Relaxed surfaces of ScTe2Ag (P3m1)

Miller indices refer to the conventional cell with roughly a = 4.2 Å, c = 7.4 Å. A slab's termination, or an adsorbate's site, needn't be the most stable one. Unless it was free, the lattice is the bulk crystal's, which may come from another functional.

A (01-11) slab (5 Ag, 5 Sc and 10 Te atoms), relaxed in r2SCAN+rVV10 with the first 6 atoms held:
20
Lattice="4.2408 0 0 -2.1204 8.2473 0 0 0 29.2527" pbc="T T F"
Ag 2.12 5.474 11.938
Te 2.12 1.274 14.027
Sc 0 3.211 14.431
Te 2.12 5.284 14.767
Ag 0 7.11 15.226
Te 0 2.909 17.315
Te 0 6.258 7.493
Te 2.12 1.898 8.145
Sc 2.12 7.984 8.18
Ag 0 3.789 8.608
Sc 2.12 1.67 11.031
Te 2.12 7.961 10.995
Te 0 3.7 11.514
Sc 2.12 4.87 17.666
Te 0 7.1 17.976
Ag 0 0.671 18.931
Ag 2.12 1.828 20.604
Te 2.12 4.597 20.634
Sc 0 6.61 20.685
Te 0 0.19 21.699

A (11-20) slab (7 Ag, 7 Sc and 14 Te atoms), relaxed in r2SCAN+rVV10 with the first 12 atoms held:
28
Lattice="7.3844 0 0 0 7.3452 0 0 0 27.6223" pbc="T T F"
Sc 7.317 0 11.691
Ag 3.07 2.448 11.691
Te 5.763 2.448 11.691
Te 1.639 4.897 11.691
Te 1.639 1.224 13.811
Sc 7.317 3.673 13.811
Ag 3.07 6.121 13.811
Te 5.763 6.121 13.811
Sc 7.317 0 15.932
Ag 3.07 2.448 15.932
Te 5.763 2.448 15.932
Te 1.639 4.897 15.932
Te 1.299 4.941 7.159
Te 5.702 2.203 7.388
Sc 7.215 7.266 7.943
Ag 3.328 3.284 8.226
Ag 2.835 5.951 9.222
Sc 7.236 3.601 9.384
Te 1.708 1.233 9.538
Te 5.559 5.988 9.755
Te 5.559 5.988 17.867
Te 1.708 1.233 18.084
Sc 7.236 3.601 18.238
Ag 2.835 5.951 18.401
Ag 3.328 3.284 19.396
Sc 7.215 7.266 19.679
Te 5.702 2.203 20.234
Te 1.299 4.941 20.464

A (01-12) slab (6 Ag, 6 Sc and 12 Te atoms), relaxed in r2SCAN+rVV10 with the first 8 atoms held:
24
Lattice="4.2408 0 0 0 10.4155 0 0 0 28.6239" pbc="T T F"
Ag 0 9.083 12.658
Te 2.12 7.205 12.799
Sc 0 5.133 13.134
Te 2.12 3.167 13.362
Ag 2.12 1.258 15.262
Te 0 9.795 15.403
Sc 2.12 7.723 15.738
Te 0 5.757 15.966
Te 2.12 1.716 7.189
Te 2.12 8.339 7.815
Ag 0 3.044 8.193
Sc 0 10.19 8.162
Ag 2.12 6.837 10.011
Te 0 4.798 10.195
Sc 2.12 2.659 10.51
Te 0 0.676 10.852
Te 2.12 2.161 17.839
Ag 0 4.192 18.256
Sc 0 10.402 18.379
Te 2.12 8.417 18.573
Ag 2.12 5.846 19.54
Sc 2.12 2.587 20.585
Te 0 4.681 21.009
Te 0 0.701 21.134

A (10-10) slab (4 Ag, 4 Sc and 8 Te atoms), relaxed in r2SCAN+rVV10 with the first 5 atoms held:
16
Lattice="4.2408 0 0 0 7.3844 0 0 0 28.3662" pbc="T T F"
Sc 0 7.317 12.347
Te 2.12 1.639 13.571
Ag 0 3.07 14.795
Te 0 5.763 14.795
Sc 2.12 7.317 16.019
Te 0 5.609 7.301
Sc 2.12 6.761 8.785
Te 0 1.353 9.627
Ag 0 4.198 9.626
Ag 2.12 2.716 11.016
Te 2.12 5.496 11.332
Te 0 1.711 17.157
Te 2.12 5.677 18.374
Ag 2.12 2.944 18.9
Sc 0 0.117 19.511
Te 2.12 1.251 21.036
